Relaxed surfaces of SbP6 (C2/m)

Miller indices refer to the conventional cell with roughly a = 12.8 Å, b = 6.5 Å, c = 30.8 Å, beta = 110.1°. A slab's termination, or an adsorbate's site, needn't be the most stable one. Unless it was free, the lattice is the bulk crystal's, which may come from another functional.

A (100) slab (96 P and 16 Sb atoms), relaxed in r2SCAN+rVV10 with the first 50 atoms held:
112
Lattice="6.5398 0 0 0 30.8081 0 0 0 28.485" pbc="T T F"
P 1.637 18.571 11.495
P 4.903 18.571 11.495
P 1.647 5.626 11.84
P 4.893 5.626 11.84
P 0 17.12 11.776
P 3.27 17.116 11.779
P 0 2.683 12.328
P 1.635 14.135 12.35
P 4.905 14.135 12.35
P 3.27 2.619 12.433
P 0 12.681 12.625
P 3.27 12.681 12.626
P 1.595 1.237 12.824
P 4.945 1.237 12.824
P 1.632 9.701 13.206
P 4.908 9.701 13.206
Sb 1.412 25.809 13.156
Sb 5.127 25.809 13.156
P 0 8.243 13.478
P 3.27 8.249 13.47
P 1.64 5.274 14.075
P 4.9 5.274 14.075
P 3.27 22.635 14.116
P 0 22.625 14.179
Sb 1.774 28.625 14.242
Sb 4.765 28.625 14.242
P 0 3.817 14.306
P 3.27 3.807 14.369
P 1.64 21.169 14.41
P 4.9 21.169 14.41
P 0 18.2 15.007
P 3.27 18.193 15.015
Sb 1.412 0.633 15.329
Sb 5.127 0.633 15.329
P 1.632 16.741 15.279
P 4.908 16.741 15.279
P 1.595 25.205 15.661
P 4.945 25.205 15.661
P 0 13.761 15.859
P 3.27 13.762 15.859
P 1.635 12.307 16.135
P 4.905 12.307 16.135
P 3.27 23.823 16.052
P 0 23.759 16.157
P 1.647 20.816 16.645
P 4.893 20.816 16.645
P 0 9.322 16.709
P 3.27 9.326 16.706
P 1.637 7.871 16.99
P 4.903 7.871 16.99
Sb 1.893 28.786 7.699
Sb 4.647 28.786 7.699
P 0 24.893 8.024
P 3.27 24.903 8.088
P 1.633 23.432 8.304
P 4.907 23.432 8.304
P 0 20.368 8.969
P 3.27 20.376 8.964
P 1.638 18.933 9.268
P 4.902 18.933 9.268
P 0 15.944 9.85
P 1.677 27.392 9.787
P 4.863 27.392 9.787
P 3.27 15.943 9.85
P 0 25.982 10.001
P 1.635 14.5 10.128
P 4.905 14.5 10.128
P 3.27 25.908 10.11
P 1.625 23.045 10.533
P 4.915 23.045 10.533
P 0 11.508 10.699
P 3.27 11.504 10.701
P 0 21.593 10.863
P 3.27 21.61 10.854
P 1.633 10.064 10.984
P 4.907 10.064 10.984
Sb 1.645 29.652 11.322
Sb 4.894 29.652 11.322
P 3.27 7.079 11.538
P 0 7.057 11.554
P 0 19.385 16.934
P 3.27 19.364 16.95
Sb 1.632 27.434 17.196
Sb 4.907 27.434 17.196
P 1.633 16.379 17.502
P 4.907 16.379 17.502
P 0 4.807 17.666
P 3.27 4.794 17.672
P 0 14.934 17.787
P 3.27 14.938 17.784
P 1.627 3.356 17.994
P 4.913 3.356 17.994
P 1.635 11.943 18.356
P 4.905 11.943 18.356
P 3.27 0.445 18.489
P 0 0.408 18.588
P 0 10.499 18.636
P 3.27 10.5 18.635
P 1.662 29.798 18.831
P 4.878 29.798 18.831
P 1.638 7.501 19.219
P 4.902 7.501 19.219
P 0 6.07 19.54
P 3.27 6.062 19.542
Sb 1.422 26.126 19.933
Sb 5.118 26.126 19.933
P 1.636 2.992 20.24
P 4.904 2.992 20.24
P 0 1.542 20.546
P 3.27 1.525 20.477
Sb 1.808 28.669 21.163
Sb 4.732 28.669 21.163

A (201) slab (192 P and 32 Sb atoms), relaxed in r2SCAN+rVV10 with the first 108 atoms held:
224
Lattice="6.5398 0 0 0 67.0704 0 0 0 25.3341" pbc="T T F"
P 1.595 29.916 10.685
P 4.945 29.916 10.685
P 1.675 63.451 10.685
P 4.865 63.451 10.685
P 3.27 28.486 10.822
P 0 62.021 10.822
P 0 19.428 10.942
P 3.27 19.432 10.94
P 1.633 20.91 10.924
P 4.907 20.91 10.924
P 3.27 23.929 10.913
P 0 23.952 10.902
P 1.647 25.422 10.866
P 4.893 25.422 10.866
P 0 28.404 10.914
P 0 52.968 10.94
P 3.27 52.963 10.942
P 1.637 54.446 10.924
P 4.903 54.446 10.924
P 0 57.464 10.913
P 3.27 57.488 10.902
P 1.623 58.957 10.866
P 4.916 58.957 10.866
P 3.27 61.94 10.914
P 3.27 5.891 11.043
P 0 10.401 11.015
P 3.27 10.393 11.022
P 1.638 11.877 11.016
P 4.902 11.877 11.016
P 0 14.912 10.98
P 3.27 14.913 10.979
P 1.635 16.393 10.969
P 4.905 16.393 10.969
P 0 39.426 11.043
P 0 43.929 11.022
P 3.27 43.936 11.015
P 1.632 45.412 11.016
P 4.908 45.412 11.016
P 0 48.448 10.979
P 3.27 48.448 10.98
P 1.635 49.928 10.969
P 4.905 49.928 10.969
P 0 5.87 11.102
P 1.63 7.366 11.076
P 4.91 7.366 11.076
P 3.27 39.405 11.102
P 1.64 40.901 11.076
P 4.9 40.901 11.076
Sb 1.857 2.575 11.477
Sb 4.682 2.575 11.477
Sb 1.412 36.111 11.477
Sb 5.127 36.111 11.477
Sb 1.635 31.922 12.667
Sb 4.905 31.922 12.667
Sb 1.635 65.457 12.667
Sb 4.905 65.457 12.667
Sb 1.857 27.733 13.857
Sb 4.682 27.733 13.857
Sb 1.412 61.268 13.857
Sb 5.127 61.268 13.857
P 0 24.438 14.232
P 3.27 57.974 14.232
P 1.638 18.431 14.319
P 4.902 18.431 14.319
P 0 19.907 14.319
P 3.27 19.915 14.312
P 1.63 22.943 14.258
P 4.91 22.943 14.258
P 3.27 24.417 14.291
P 1.632 51.966 14.319
P 4.908 51.966 14.319
P 3.27 53.442 14.319
P 0 53.45 14.312
P 1.64 56.478 14.258
P 4.9 56.478 14.258
P 0 57.952 14.291
P 0 1.904 14.42
P 0 6.356 14.432
P 3.27 6.38 14.421
P 1.633 9.398 14.41
P 4.907 9.398 14.41
P 0 10.88 14.392
P 3.27 10.876 14.394
P 1.635 13.916 14.365
P 4.905 13.916 14.365
P 0 15.396 14.354
P 3.27 15.395 14.355
P 3.27 35.439 14.42
P 0 39.915 14.421
P 3.27 39.891 14.432
P 1.637 42.933 14.41
P 4.903 42.933 14.41
P 0 44.411 14.394
P 3.27 44.415 14.392
P 1.635 47.451 14.365
P 4.905 47.451 14.365
P 0 48.93 14.355
P 3.27 48.931 14.354
P 3.27 1.822 14.512
P 1.647 4.886 14.468
P 4.893 4.886 14.468
P 0 35.357 14.512
P 1.623 38.421 14.468
P 4.916 38.421 14.468
P 1.595 0.392 14.649
P 4.945 0.392 14.649
P 1.675 33.928 14.649
P 4.865 33.928 14.649
Sb 1.554 1.836 7.366
Sb 4.985 1.836 7.366
Sb 1.849 64.49 8.307
Sb 4.691 64.49 8.307
Sb 1.389 30.995 8.353
Sb 5.151 30.995 8.353
P 1.64 26.182 8.741
P 4.899 26.182 8.741
P 3.27 27.669 8.703
P 1.629 59.72 8.747
P 4.911 59.72 8.747
P 0 61.21 8.714
P 3.27 5.136 8.824
P 1.635 17.15 8.849
P 4.905 17.15 8.849
P 0 18.62 8.834
P 3.27 18.62 8.833
P 1.633 21.667 8.802
P 4.907 21.667 8.802
P 0 23.14 8.791
P 3.27 23.133 8.797
P 0 27.645 8.77
P 0 52.156 8.838
P 3.27 52.156 8.839
P 1.638 55.203 8.804
P 4.902 55.203 8.804
P 0 56.669 8.803
P 3.27 56.678 8.796
P 3.27 61.189 8.777
P 0 5.091 8.918
P 0 9.601 8.903
P 3.27 9.582 8.914
P 1.637 12.632 8.895
P 4.903 12.632 8.895
P 0 14.1 8.875
P 3.27 14.105 8.873
P 0 38.6 8.949
P 0 43.102 8.926
P 3.27 43.121 8.916
P 1.633 46.168 8.897
P 4.907 46.168 8.897
P 0 47.641 8.878
P 3.27 47.637 8.879
P 1.635 50.685 8.85
P 4.905 50.685 8.85
P 1.626 8.121 8.952
P 4.913 8.121 8.952
P 3.27 38.546 9.031
P 1.644 41.639 8.952
P 4.896 41.639 8.952
P 1.607 37.109 9.077
P 4.933 37.109 9.077
P 1.664 3.648 9.16
P 4.876 3.648 9.16
Sb 1.549 0.101 9.759
Sb 4.991 0.101 9.759
Sb 1.812 33.52 10.164
Sb 4.728 33.52 10.164
Sb 1.812 63.858 15.17
Sb 4.728 63.858 15.17
Sb 1.549 30.207 15.575
Sb 4.991 30.207 15.575
P 1.664 26.66 16.174
P 4.876 26.66 16.174
P 3.27 58.833 16.303
P 1.607 60.27 16.257
P 4.933 60.27 16.257
P 1.637 17.676 16.439
P 4.903 17.676 16.439
P 0 20.708 16.431
P 3.27 20.726 16.42
P 1.626 22.187 16.382
P 4.913 22.187 16.382
P 0 25.218 16.416
P 1.633 51.211 16.437
P 4.907 51.211 16.437
P 0 54.277 16.408
P 3.27 54.257 16.419
P 1.644 55.74 16.382
P 4.896 55.74 16.382
P 0 58.778 16.385
P 0 7.168 16.543
P 3.27 7.175 16.537
P 1.633 8.642 16.532
P 4.907 8.642 16.532
P 0 11.688 16.5
P 3.27 11.688 16.501
P 1.635 13.158 16.485
P 4.905 13.158 16.485
P 0 16.208 16.459
P 3.27 16.204 16.461
P 3.27 25.173 16.51
P 0 40.71 16.531
P 3.27 40.701 16.538
P 1.638 42.176 16.53
P 4.902 42.176 16.53
P 0 45.222 16.496
P 3.27 45.223 16.495
P 1.635 46.693 16.484
P 4.905 46.693 16.484
P 0 49.738 16.457
P 3.27 49.742 16.455
P 3.27 2.639 16.631
P 0 2.663 16.564
P 1.64 4.127 16.593
P 4.899 4.127 16.593
P 0 36.169 16.62
P 3.27 36.19 16.558
P 1.629 37.659 16.588
P 4.911 37.659 16.588
Sb 1.849 32.888 17.027
Sb 4.691 32.888 17.027
Sb 1.389 66.384 16.981
Sb 5.151 66.384 16.981
Sb 1.554 28.472 17.968
Sb 4.985 28.472 17.968

A (001) slab (48 P and 8 Sb atoms), relaxed in r2SCAN+rVV10 with the first 34 atoms held:
56
Lattice="6.5398 0 0 -3.2699 6.4001 0 0 0 40.5091" pbc="T T F"
P 0 1.924 12.814
P 3.27 1.987 12.802
P -1.623 4.922 13.661
P 1.623 4.922 13.661
P 1.63 2.701 14.092
P 4.91 2.701 14.092
P 0 5.715 14.927
P 3.27 5.694 14.912
P 0 4.285 16.683
P 3.27 4.274 16.68
P 1.633 0.846 17.528
P 4.907 0.846 17.528
P -1.638 5.028 17.958
P 1.638 5.028 17.958
P 0 1.609 18.799
P 3.27 1.606 18.796
P 0 0.19 20.561
P 3.27 0.189 20.561
P 1.635 3.163 21.407
P 4.905 3.163 21.407
P 1.635 0.945 21.834
P 4.905 0.945 21.834
P 0 3.919 22.68
P 3.27 3.918 22.679
P 0 2.502 24.444
P 3.27 2.499 24.442
P -1.638 5.48 25.283
P 1.638 5.48 25.283
P -1.637 3.262 25.712
P 1.637 3.262 25.712
P 0 6.223 26.558
P 3.27 6.234 26.561
P 0 4.793 28.314
P 3.27 4.814 28.328
Sb -1.786 6.157 7.424
Sb 1.786 6.157 7.424
Sb -1.609 3.171 7.516
Sb 1.609 3.171 7.516
P 1.646 2.499 9.945
P 4.894 2.499 9.945
Sb -1.597 6.326 10.237
Sb 1.597 6.326 10.237
P 0 3.455 11.08
P 3.27 3.515 11.082
P 1.64 1.383 29.126
P 4.899 1.383 29.126
P -1.622 5.581 29.589
P 1.622 5.581 29.589
P 0 2.126 30.393
P 3.27 2.188 30.391
P 0 0.758 32.18
P 3.27 0.904 32.219
Sb -1.333 4.192 33.178
Sb 1.333 4.192 33.178
P 1.584 1.647 33.41
P 4.956 1.647 33.41

A (201) slab (96 P and 16 Sb atoms), relaxed in r2SCAN+rVV10 with the first 37 atoms held:
112
Lattice="6.5398 0 0 3.2699 33.5352 0 0 0 24.1443" pbc="T T F"
P 3.27 23.929 9.723
P 6.54 23.952 9.712
P 4.893 25.422 9.676
P 8.186 25.422 9.676
P 6.54 28.404 9.724
Sb 1.857 2.575 10.288
Sb 4.682 2.575 10.288
Sb 4.905 31.922 11.477
Sb 8.175 31.922 11.477
Sb 4.682 27.733 12.667
Sb 8.397 27.733 12.667
P 6.54 24.438 13.042
P 4.902 18.431 13.129
P 8.177 18.431 13.129
P 3.27 19.915 13.122
P 6.54 19.907 13.13
P 4.91 22.943 13.068
P 8.17 22.943 13.068
P 3.27 24.417 13.102
P 6.54 1.904 13.23
P 3.27 6.38 13.232
P 6.54 6.356 13.243
P 1.633 9.398 13.22
P 4.907 9.398 13.22
P 3.27 10.876 13.204
P 6.54 10.88 13.202
P 1.635 13.916 13.175
P 4.905 13.916 13.175
P 3.27 15.395 13.165
P 6.54 15.396 13.164
P 3.27 1.822 13.323
P 1.647 4.886 13.278
P 4.893 4.886 13.278
P 1.595 0.392 13.459
P 4.945 0.392 13.459
Sb 5.044 30.308 14.241
Sb 8.035 30.308 14.241
Sb 5.154 31.028 7.114
Sb 7.926 31.028 7.114
P 4.905 26.156 7.545
P 8.175 26.156 7.545
P 3.27 27.639 7.46
P 3.27 23.1 7.624
P 6.54 23.104 7.619
P 6.54 27.62 7.586
P 3.27 5.055 7.732
P 3.27 14.061 7.73
P 6.54 14.058 7.73
P 4.905 17.11 7.71
P 8.175 17.11 7.71
P 3.27 18.581 7.686
P 6.54 18.58 7.687
P 4.907 21.632 7.654
P 8.173 21.632 7.654
P 6.54 4.991 7.811
P 1.625 8.075 7.795
P 4.914 8.075 7.795
P 3.27 9.535 7.771
P 6.54 9.556 7.761
P 1.636 12.589 7.752
P 4.904 12.589 7.752
P 1.667 3.559 7.876
P 4.872 3.559 7.876
Sb 1.432 0.013 8.909
Sb 5.108 0.013 8.909
P 4.956 29.923 9.42
P 8.123 29.923 9.42
P 3.27 28.507 9.54
P 3.27 5.847 9.83
P 3.27 14.87 9.832
P 6.54 14.87 9.832
P 1.635 16.35 9.829
P 4.905 16.35 9.829
P 3.27 19.401 9.787
P 6.54 19.398 9.789
P 4.906 20.88 9.779
P 8.173 20.88 9.779
P 6.54 5.817 9.887
P 1.629 7.312 9.911
P 4.911 7.312 9.911
P 3.27 10.348 9.871
P 6.54 10.353 9.865
P 1.637 11.83 9.87
P 4.903 11.83 9.87
P 4.851 26.684 14.985
P 8.229 26.684 14.985
P 4.903 17.677 15.25
P 8.177 17.677 15.25
P 3.27 20.727 15.231
P 6.54 20.706 15.241
P 4.914 22.187 15.194
P 8.165 22.187 15.194
P 6.54 25.264 15.245
P 3.27 7.175 15.342
P 6.54 7.166 15.348
P 1.632 8.642 15.34
P 4.908 8.642 15.34
P 3.27 11.688 15.308
P 6.54 11.689 15.307
P 1.635 13.159 15.295
P 4.905 13.159 15.295
P 3.27 16.204 15.27
P 6.54 16.209 15.269
P 3.27 25.17 15.313
P 3.27 2.63 15.432
P 6.54 2.647 15.368
P 1.641 4.119 15.397
P 4.899 4.119 15.397
Sb 4.688 32.895 15.844
Sb 8.392 32.895 15.844
Sb 4.708 28.524 16.765
Sb 8.371 28.524 16.765

A (111) slab (192 P and 32 Sb atoms), relaxed in r2SCAN+rVV10 with the first 82 atoms held:
224
Lattice="14.3741 0 0 -0.8049 30.8412 0 0 0 25.2172" pbc="T T F"
P 4.222 12.39 10.764
P 11.409 12.39 10.764
P 2.892 15.636 10.809
P 10.079 15.636 10.809
P 3.125 26.215 10.972
P 10.312 26.215 10.972
P 2.146 8.399 11.112
P 9.333 8.399 11.112
P 1.943 29.375 11.079
P 9.13 29.375 11.079
P 0.84 11.633 11.158
P 8.027 11.633 11.158
P 0.013 4.446 11.337
P 7.2 4.446 11.337
P 1.088 22.216 11.328
P 8.275 22.216 11.328
Sb 4.892 1.545 11.358
Sb 12.079 1.545 11.358
P -0.238 25.453 11.391
P 6.949 25.453 11.391
P 5.925 7.631 11.48
P 13.112 7.631 11.48
P 6.213 18.208 11.674
P 13.4 18.208 11.674
P 4.885 21.454 11.716
P 12.073 21.454 11.716
P 4.154 14.2 12.021
P 11.341 14.2 12.021
P 2.822 17.45 12.061
P 10.009 17.45 12.061
Sb 4.306 29.451 12.119
Sb 11.493 29.451 12.119
P 2.114 10.209 12.373
P 9.301 10.209 12.373
P 0.757 13.448 12.407
P 7.944 13.448 12.407
P 1.743 25.394 12.482
P 8.93 25.394 12.482
P 0.434 28.662 12.522
P 7.621 28.662 12.522
Sb 0.618 2.002 12.609
Sb 7.805 2.002 12.609
P -0.002 6.184 12.695
P 7.185 6.184 12.695
P 5.875 9.453 12.735
P 13.062 9.453 12.735
P -0.326 21.398 12.811
P 6.861 21.398 12.811
P 5.504 24.637 12.845
P 12.691 24.637 12.845
Sb 3.313 5.395 13.098
Sb 10.5 5.395 13.098
P 4.797 17.396 13.156
P 11.984 17.396 13.156
P 3.465 20.646 13.196
P 10.652 20.646 13.196
P 2.733 13.392 13.501
P 9.92 13.392 13.501
P 1.405 16.638 13.543
P 8.592 16.638 13.543
P 1.693 27.215 13.737
P 8.88 27.215 13.737
P 0.669 9.393 13.827
P 7.856 9.393 13.827
Sb 3.531 2.46 13.859
Sb 10.718 2.46 13.859
P 6.53 12.63 13.889
P 13.717 12.63 13.889
P 0.418 30.401 13.881
P 7.605 30.401 13.881
P 5.676 5.471 14.138
P 12.863 5.471 14.138
P -0.409 23.213 14.059
P 6.778 23.213 14.059
P 5.472 26.447 14.105
P 12.659 26.447 14.105
P 4.493 8.631 14.245
P 11.68 8.631 14.245
P 4.726 19.21 14.408
P 11.913 19.21 14.408
P 3.396 22.456 14.454
P 10.583 22.456 14.454
P 1 19.646 6.54
P 8.199 19.637 6.545
P 9.987 4.795 7.129
P 2.764 4.855 7.141
P 1.977 23.012 7.126
P 9.164 23.008 7.132
Sb 10.531 0.449 7.35
P 2.017 7.011 7.307
P 9.249 6.952 7.321
P -0.384 15.614 7.299
P 6.798 15.622 7.297
Sb 13.584 3.524 7.419
Sb 6.318 3.551 7.422
P 4.767 11.305 7.7
P 11.97 11.293 7.705
P 6.528 18.761 7.662
P 13.712 18.761 7.665
P 4.868 15.033 7.833
P 12.062 15.016 7.843
P 1.554 21.131 7.904
P 8.758 21.123 7.908
P 4.001 7.618 8.134
P 11.229 7.558 8.159
P 10.464 28.038 8.168
P 3.244 28.066 8.155
P 4.55 26.223 8.256
P 11.772 26.171 8.301
P 2.76 10.627 8.39
P 9.967 10.604 8.389
P 1.529 3.662 8.522
P 8.597 3.792 8.5
Sb 12.996 0.974 8.627
P 1.551 24.489 8.641
P 8.766 24.482 8.654
Sb 6.265 0.978 8.768
P 0.391 17.083 8.788
P 7.578 17.085 8.791
P 0.472 6.617 8.851
P 7.661 6.612 8.858
P 6.153 20.469 9.014
P 13.334 20.47 9.015
Sb 11.771 5.131 9.115
Sb 4.502 5.211 9.118
P 5.558 12.667 9.077
P 12.745 12.672 9.079
P 4.363 16.485 9.374
P 11.552 16.479 9.373
Sb 9.086 1.362 9.546
Sb 5.386 28.407 9.521
Sb 12.581 28.41 9.522
P 10.805 24.639 9.602
P 3.599 24.679 9.556
P 2.31 12.382 9.661
P 9.502 12.363 9.655
P 1.786 27.582 9.747
P 3.739 9.108 9.751
P 10.942 9.076 9.753
P 8.999 27.586 9.783
P 0.991 20.464 9.936
P 8.181 20.463 9.939
P 0.219 8.487 9.989
P 7.412 8.487 9.996
P -0.001 23.704 10.041
P 7.192 23.704 10.038
P 1.61 5.176 10.092
P 8.812 5.222 10.14
Sb 2.159 0.971 10.195
P 6.292 16.397 10.432
P 13.481 16.397 10.431
P 4.865 19.584 10.535
P 12.05 19.583 10.536
P 2.753 15.262 14.683
P 9.942 15.263 14.681
P 1.326 18.449 14.785
P 8.511 18.449 14.786
Sb 6.264 3.034 15.022
P 13.181 29.625 15.078
P 6.009 29.67 15.125
P 0.426 11.142 15.179
P 7.62 11.143 15.176
P 0.206 26.359 15.221
P 7.399 26.359 15.229
P 6.627 14.382 15.281
P 13.811 14.383 15.279
P 12.993 7.261 15.434
P 5.833 7.264 15.47
P 3.879 25.738 15.466
P 11.05 25.77 15.464
P 11.187 10.207 15.615
P 5.308 22.464 15.556
P 12.491 22.484 15.562
Sb 13.712 2.643 15.672
Sb 2.232 6.439 15.696
Sb 9.411 6.436 15.695
P 4.019 10.167 15.661
P 3.255 18.361 15.843
P 10.44 18.367 15.845
P 2.061 22.179 16.14
P 9.247 22.174 16.138
Sb 3.117 29.635 16.099
Sb 10.221 29.715 16.103
P 1.466 14.377 16.204
P 8.658 14.377 16.202
Sb 2.158 3.027 16.449
P 0.04 17.761 16.426
P 7.227 17.763 16.429
P -0.043 28.234 16.36
P 7.146 28.23 16.366
Sb 9.801 3.031 16.59
P 6.067 10.357 16.576
P 13.227 10.364 16.563
P 14.2 0.213 16.717
P 6.894 0.343 16.695
P 4.858 24.219 16.828
P 12.026 24.242 16.828
P 10.22 8.675 16.917
P 11.529 6.808 17.049
P 3.068 8.623 16.962
P 4.374 6.781 17.062
P 3.617 27.228 17.083
P 10.764 27.288 17.059
P 6.064 13.715 17.314
P 13.235 13.723 17.309
P 2.75 19.813 17.384
P 9.93 19.83 17.374
P 2.851 23.542 17.518
P 10.022 23.553 17.512
P 1.09 16.085 17.555
P 8.28 16.085 17.553
Sb 2.105 0.454 17.795
Sb 9.214 0.481 17.798
Sb 12.266 3.556 17.867
P 0.82 19.224 17.92
P 8.002 19.232 17.918
P 5.602 27.835 17.91
P 12.744 27.894 17.897
P 5.641 11.834 18.091
P 12.828 11.838 18.085
P 4.854 29.991 18.077
P 12.005 30.051 18.088
P 6.619 15.2 18.677
P 13.793 15.209 18.672

A (100) slab (192 P and 32 Sb atoms), relaxed in r2SCAN+rVV10:
224
Lattice="13.0796 0 0 0 30.8081 0 0 0 26.5649" pbc="T T F"
P 0 24.947 7.262
P 6.54 24.947 7.262
P 3.271 24.981 7.286
P 9.81 24.981 7.286
P 1.647 23.512 7.544
P 4.893 23.512 7.544
P 8.187 23.512 7.544
P 11.433 23.512 7.544
Sb 1.864 0.426 7.771
Sb 4.679 0.427 7.773
Sb 8.404 0.426 7.771
Sb 11.219 0.427 7.773
P 0 20.455 8.087
P 3.27 20.456 8.072
P 6.54 20.455 8.087
P 9.81 20.456 8.072
P 1.61 27.564 8.281
P 4.93 27.565 8.283
P 8.15 27.564 8.281
P 11.47 27.565 8.283
P 1.637 19.009 8.354
P 4.903 19.009 8.354
P 8.177 19.009 8.354
P 11.443 19.009 8.354
Sb 3.271 2.683 8.657
Sb 9.811 2.683 8.657
P 0 15.977 8.923
P 3.27 15.977 8.923
P 6.54 15.977 8.923
P 9.81 15.977 8.923
P 0 26.269 9.079
P 3.27 26.318 9.115
P 6.54 26.269 9.079
P 9.81 26.318 9.115
P 1.636 14.533 9.201
P 4.905 14.533 9.201
P 8.175 14.533 9.201
P 11.445 14.533 9.201
P 0.001 11.52 9.742
P 3.271 11.515 9.744
P 6.54 11.52 9.742
P 9.81 11.515 9.744
P 1.635 23.085 9.744
P 4.906 23.085 9.744
P 8.175 23.085 9.744
P 11.446 23.085 9.744
P 1.634 10.071 10.014
P 4.908 10.071 10.014
P 8.173 10.071 10.014
P 11.447 10.071 10.014
P 0 21.625 10.013
P 3.27 21.621 10.011
P 6.54 21.625 10.013
P 9.81 21.621 10.011
Sb 1.489 29.446 10.121
Sb 5.053 29.446 10.124
Sb 8.029 29.446 10.121
Sb 11.592 29.446 10.124
P 0.001 7.019 10.578
P 6.541 7.019 10.578
P 3.271 7.061 10.561
P 9.811 7.061 10.561
P 1.637 18.614 10.573
P 4.903 18.614 10.573
P 8.177 18.614 10.573
P 11.443 18.614 10.573
P 0 17.16 10.841
P 3.27 17.157 10.843
P 6.54 17.16 10.841
P 9.81 17.157 10.843
P 1.66 5.605 10.91
P 4.882 5.605 10.91
P 8.199 5.605 10.91
P 11.422 5.605 10.91
P 0.002 2.762 11.38
P 6.542 2.762 11.38
P 1.636 14.138 11.418
P 4.905 14.138 11.418
P 8.176 14.138 11.418
P 11.445 14.138 11.418
P 3.271 2.663 11.538
P 9.811 2.663 11.538
P 0.001 12.681 11.674
P 3.27 12.679 11.674
P 6.54 12.681 11.674
P 9.81 12.679 11.674
P 1.574 1.294 11.828
P 4.968 1.295 11.827
P 8.114 1.294 11.828
P 11.508 1.295 11.827
P 1.631 9.681 12.231
P 4.911 9.681 12.231
P 8.171 9.681 12.231
P 11.45 9.681 12.231
Sb 1.402 25.763 12.236
Sb 5.135 25.762 12.235
Sb 7.942 25.763 12.236
Sb 11.675 25.762 12.235
P 0.001 8.222 12.494
P 3.271 8.233 12.489
P 6.541 8.222 12.494
P 9.811 8.233 12.489
P 3.269 22.547 13.067
P 9.808 22.547 13.067
P 1.641 5.332 13.152
P 4.901 5.332 13.152
P 8.181 5.332 13.152
P 11.441 5.332 13.152
P -0.001 22.573 13.217
P 6.539 22.573 13.217
P 0.001 3.87 13.348
P 6.541 3.87 13.348
Sb 1.837 28.627 13.283
Sb 4.703 28.624 13.282
Sb 8.377 28.627 13.283
Sb 11.242 28.624 13.282
P 1.638 21.11 13.413
P 4.899 21.11 13.413
P 8.178 21.11 13.413
P 11.439 21.11 13.413
P 3.271 3.895 13.498
P 9.811 3.895 13.498
P -0.001 18.221 14.071
P 3.269 18.21 14.076
P 6.539 18.221 14.071
P 9.809 18.21 14.076
Sb 1.405 0.68 14.33
Sb 5.138 0.679 14.329
Sb 7.945 0.68 14.33
Sb 11.678 0.679 14.329
P 1.629 16.761 14.333
P 4.909 16.761 14.333
P 8.169 16.761 14.333
P 11.449 16.761 14.333
P 1.572 25.147 14.737
P 4.965 25.148 14.737
P 8.111 25.147 14.737
P 11.505 25.148 14.737
P -0.001 13.761 14.891
P 3.269 13.763 14.891
P 6.539 13.761 14.891
P 9.809 13.763 14.891
P 3.269 23.779 15.027
P 9.809 23.779 15.027
P 1.635 12.304 15.147
P 4.904 12.304 15.147
P 8.175 12.304 15.147
P 11.444 12.304 15.147
P 6.538 23.68 15.185
P 13.078 23.68 15.185
P 0 9.282 15.723
P 3.27 9.285 15.722
P 6.539 9.282 15.723
P 9.809 9.285 15.722
P 1.657 20.837 15.655
P 4.88 20.838 15.655
P 8.197 20.837 15.655
P 11.42 20.838 15.655
P 1.636 7.828 15.992
P 4.903 7.829 15.992
P 8.176 7.828 15.992
P 11.442 7.829 15.992
P -0.001 19.424 15.987
P 3.269 19.382 16.004
P 6.539 19.424 15.987
P 9.809 19.382 16.004
Sb 1.487 27.804 16.441
Sb 5.05 27.804 16.444
Sb 8.027 27.804 16.441
Sb 11.59 27.804 16.444
P 0 4.817 16.552
P 3.27 4.821 16.554
P 6.539 4.817 16.552
P 9.809 4.821 16.554
P 1.632 16.371 16.551
P 4.906 16.371 16.551
P 8.172 16.371 16.551
P 11.446 16.371 16.551
P 1.634 3.357 16.82
P 4.905 3.357 16.82
P 8.174 3.357 16.82
P 11.445 3.357 16.82
P -0.001 14.923 16.823
P 3.269 14.927 16.821
P 6.539 14.923 16.823
P 9.809 14.927 16.821
P 3.27 0.124 17.45
P 9.809 0.124 17.45
P 1.635 11.91 17.364
P 4.904 11.91 17.364
P 8.174 11.91 17.364
P 11.444 11.91 17.364
P 0 0.174 17.486
P 6.539 0.174 17.486
P 0 10.465 17.642
P 3.269 10.465 17.642
P 6.539 10.465 17.642
P 9.809 10.465 17.642
Sb 3.269 23.759 17.908
Sb 9.809 23.759 17.908
P 1.637 7.433 18.211
P 4.902 7.433 18.211
P 8.176 7.433 18.211
P 11.442 7.433 18.211
P 1.609 29.685 18.282
P 4.93 29.686 18.284
P 8.149 29.685 18.282
P 11.47 29.686 18.284
P 0 5.987 18.478
P 3.27 5.986 18.493
P 6.539 5.987 18.478
P 9.809 5.986 18.493
Sb 1.861 26.015 18.792
Sb 4.675 26.017 18.794
Sb 8.401 26.015 18.792
Sb 11.215 26.017 18.794
P 1.646 2.931 19.021
P 4.893 2.93 19.021
P 8.186 2.931 19.021
P 11.432 2.93 19.021
P 0 1.495 19.303
P 3.269 1.461 19.279
P 6.54 1.495 19.303
P 9.809 1.461 19.279
